Relaxed surfaces of W4Si (I4/m)

Miller indices refer to the conventional cell with roughly a = 7.0 Å, c = 3.1 Å. A slab's termination, or an adsorbate's site, needn't be the most stable one. Unless it was free, the lattice is the bulk crystal's, which may come from another functional.

A (110) slab (6 Si and 24 W atoms), relaxed in r2SCAN:
30
Lattice="5.1221 0 0 -1.9925 6.0707 0 0 0 29.3401" pbc="T T F"
Si 3.116 6.045 7.655
W 1.223 2.101 8.41
W 0.356 5.235 8.353
W 3.63 1.221 9.307
W 2.673 4.207 9.324
W 0.908 0.29 10.249
W -0.111 3.331 10.248
W 2.223 2.414 11.298
W 1.255 5.449 11.271
Si 4.622 1.516 12.233
Si 3.626 4.552 12.242
W 1.868 0.609 13.201
W 0.871 3.649 13.199
W 3.219 2.736 14.195
W 2.225 5.773 14.19
W 0.409 1.817 15.145
W -0.59 4.85 15.15
W 2.756 0.904 16.142
W 1.76 3.944 16.14
Si 0.002 0.001 17.098
Si -0.995 3.037 17.107
W 1.405 2.139 18.042
W 0.381 5.175 18.069
W 3.739 1.222 19.092
W 2.72 4.263 19.092
W 0.954 0.346 20.016
W -0.002 3.332 20.033
W 2.404 2.452 20.93
W 1.279 5.389 20.987
Si -1.481 4.579 21.685

A (110) slab (3 Si and 12 W atoms), relaxed in r2SCAN with the first 5 atoms held:
15
Lattice="3.1947 0 0 1.5973 4.8667 0 0 0 28.3818" pbc="T T F"
Si 1.597 0 12.237
W 3.195 1.965 13.195
W 1.597 3.908 14.202
W 1.597 0.958 15.139
W 3.195 2.902 16.145
Si 3.195 0.031 7.672
W 1.597 1.951 8.285
W 3.195 3.854 9.353
W 3.195 0.973 10.244
W 1.597 2.892 11.29
Si 3.195 0.01 17.094
W 1.597 1.987 18.067
W 3.195 3.945 19.076
W 3.195 1.024 20.06
W 1.597 2.911 20.869

A (121) slab (6 Si and 24 W atoms), relaxed in r2SCAN:
30
Lattice="5.1221 0 0 1.4944 6.6644 0 0 0 25.8545" pbc="T T F"
Si 4.623 2.456 7.279
W 2.261 1.203 7.404
W 1.858 3.867 7.442
W 4.224 5.138 7.455
W 6.546 6.511 7.502
W 3.692 0.609 9.573
W 0.903 1.913 9.615
W 3.248 3.266 9.585
Si 5.623 4.555 9.602
W 2.868 5.901 9.591
W 2.367 1.315 11.833
W 4.716 2.678 11.806
W 1.904 3.996 11.832
W 4.254 5.347 11.811
Si 6.603 6.663 11.828
W 3.751 0.759 14.022
Si 1.009 2.075 14.027
W 3.359 3.391 14.043
W 5.709 4.742 14.023
W 2.896 6.06 14.049
W 0.093 0.161 16.239
W 2.426 1.464 16.282
W 4.745 2.837 16.264
Si 1.989 4.183 16.252
W 4.365 5.472 16.27
W 1.067 2.227 18.353
W 3.388 3.6 18.4
W 5.755 4.872 18.413
W 3.857 0.871 18.451
Si 2.99 6.282 18.575

A (210) slab (14 Si and 56 W atoms), relaxed in r2SCAN:
70
Lattice="6.3893 0 0 0 15.3898 0 0 0 25.5129" pbc="T T F"
Si 6.387 0.159 7.648
W 1.564 2.218 7.762
W 4.822 2.22 7.764
W -0.001 4.368 8.02
W 3.195 4.378 8.001
W 1.608 6.502 8.356
W 4.781 6.502 8.358
W 0 8.638 8.667
W 3.196 8.672 8.666
Si 1.563 10.753 9.072
Si 4.826 10.755 9.073
W 3.192 12.822 9.219
W 0.002 12.889 9.151
W 1.635 15.032 9.507
W 4.752 15.03 9.51
W 3.193 1.838 9.778
W 6.388 1.864 9.805
W 1.608 4.043 10.124
W 4.781 4.043 10.125
Si 0 6.188 10.446
Si 3.194 6.194 10.436
W 1.601 8.35 10.706
W 4.788 8.352 10.708
W 0.001 10.494 11.165
W 3.193 10.497 11.167
W 1.593 12.617 11.348
W 4.797 12.615 11.342
W 0 14.764 11.671
W 3.194 14.756 11.707
Si 1.598 1.544 11.974
Si 4.791 1.542 11.986
W 3.196 3.731 12.216
W 6.389 3.734 12.216
W 1.594 5.877 12.603
W 4.795 5.881 12.605
W 0.003 7.974 12.91
W 3.192 7.97 12.908
W 1.598 10.117 13.297
W 4.791 10.119 13.297
Si 3.195 12.309 13.527
Si 6.388 12.307 13.538
W 1.597 14.476 13.842
W 4.792 14.485 13.805
W 0.005 1.234 14.165
W 3.19 1.236 14.171
W 1.596 3.357 14.348
W 4.793 3.354 14.346
W 3.198 5.499 14.805
W 6.386 5.501 14.807
Si 1.597 7.663 15.067
Si 4.792 7.657 15.077
W 3.206 9.808 15.388
W 6.378 9.808 15.389
W 1.598 11.987 15.708
W 4.793 12.013 15.735
W 3.235 14.211 16.003
W 6.352 14.209 16.006
W 4.794 1.029 16.293
W 1.595 0.962 16.362
Si 0.035 3.098 16.441
Si 3.16 3.096 16.44
W 1.597 5.213 16.846
W 4.791 5.179 16.847
W 3.206 7.348 17.155
W 6.378 7.349 17.157
W 1.598 9.483 17.493
W 4.792 9.472 17.512
W 3.165 11.631 17.749
W 0.033 11.633 17.75
Si 1.6 13.692 17.865

A (310) slab (6 Si and 24 W atoms), relaxed in r2SCAN:
30
Lattice="3.1947 0 0 1.5973 10.8822 0 0 0 25.6655" pbc="T T F"
W 3.195 4.385 7.429
W 1.597 10.86 7.379
W 1.597 2.227 7.46
W 1.597 6.544 7.456
Si 3.195 8.721 7.514
W 1.597 0.001 9.509
Si 1.597 4.375 9.545
W 3.195 6.564 9.513
W 3.195 2.175 9.575
W 1.597 8.748 9.633
Si 3.195 0.007 11.741
W 1.597 2.174 11.726
W 3.195 4.364 11.733
W 1.597 6.498 11.735
W 3.195 8.698 11.78
W 1.597 0.031 13.93
W 3.195 2.165 13.932
W 1.597 4.355 13.94
Si 3.195 6.522 13.924
W 1.597 8.713 13.886
W 3.195 8.664 16.032
Si 1.597 2.154 16.12
W 3.195 4.354 16.091
W 1.597 6.528 16.157
W 1.597 10.847 16.152
W 3.195 2.144 18.237
W 1.597 4.303 18.206
Si 1.597 8.69 18.152
W 3.195 10.867 18.21
W 3.195 6.551 18.287

A (231) slab (14 Si and 56 W atoms), relaxed in r2SCAN:
70
Lattice="5.1221 0 0 -0.1409 18.0297 0 0 0 26.2104" pbc="T T F"
Si 4.94 17.793 7.591
W 0.26 7.592 7.777
W 2.659 16.701 7.78
W 3.083 6.483 8.195
W 0.348 15.401 8.192
W 3.135 14.14 8.44
W 0.696 5.169 8.461
W 3.427 3.935 8.717
W 0.777 12.885 8.72
Si 3.466 11.504 8.913
Si 1.055 2.535 8.979
W 3.787 1.34 9.224
W 1.092 10.33 9.328
W 1.467 0.013 9.643
W 3.896 9.016 9.615
W 1.567 7.715 9.976
W 4.059 16.722 9.971
W 4.394 6.397 10.363
W 1.753 15.393 10.353
Si 2.011 5.083 10.695
Si 4.5 14.091 10.663
W 4.744 3.821 10.95
W 2.111 12.832 10.964
W 2.404 2.514 11.296
W 4.874 11.526 11.29
W 0.081 1.246 11.572
W 2.552 10.251 11.589
W 0.214 8.932 11.961
W 2.738 17.962 11.963
Si 2.989 7.658 12.328
Si 0.371 16.683 12.307
W 0.629 6.383 12.633
W 3.125 15.404 12.621
W 0.76 14.094 12.95
W 3.391 5.082 12.962
W 1.092 3.789 13.249
W 3.582 12.806 13.261
W 3.854 2.487 13.578
W 1.217 11.496 13.59
Si 1.494 1.213 13.882
Si 3.971 10.217 13.903
W 1.604 8.938 14.247
W 4.128 17.968 14.249
W 4.403 7.624 14.639
W 1.79 16.649 14.621
W 2.079 6.356 14.914
W 4.591 15.374 14.921
W 2.231 14.069 15.247
W 4.861 5.049 15.26
Si 2.472 3.787 15.515
Si 4.965 12.809 15.548
W 0.089 2.474 15.847
W 2.59 11.507 15.857
W 2.916 1.155 16.234
W 0.283 10.178 16.239
W 3.016 8.857 16.568
W 0.446 17.884 16.595
W 3.251 16.57 16.882
W 0.696 7.53 16.986
Si 3.428 6.335 17.231
Si 0.876 15.396 17.297
W 1.056 4.936 17.494
W 3.565 14.015 17.49
W 3.787 3.701 17.749
W 1.207 12.76 17.771
W 1.4 2.388 18.015
W 3.994 11.499 18.018
W 4.223 1.278 18.433
W 1.683 10.199 18.43
Si 4.524 9.107 18.62
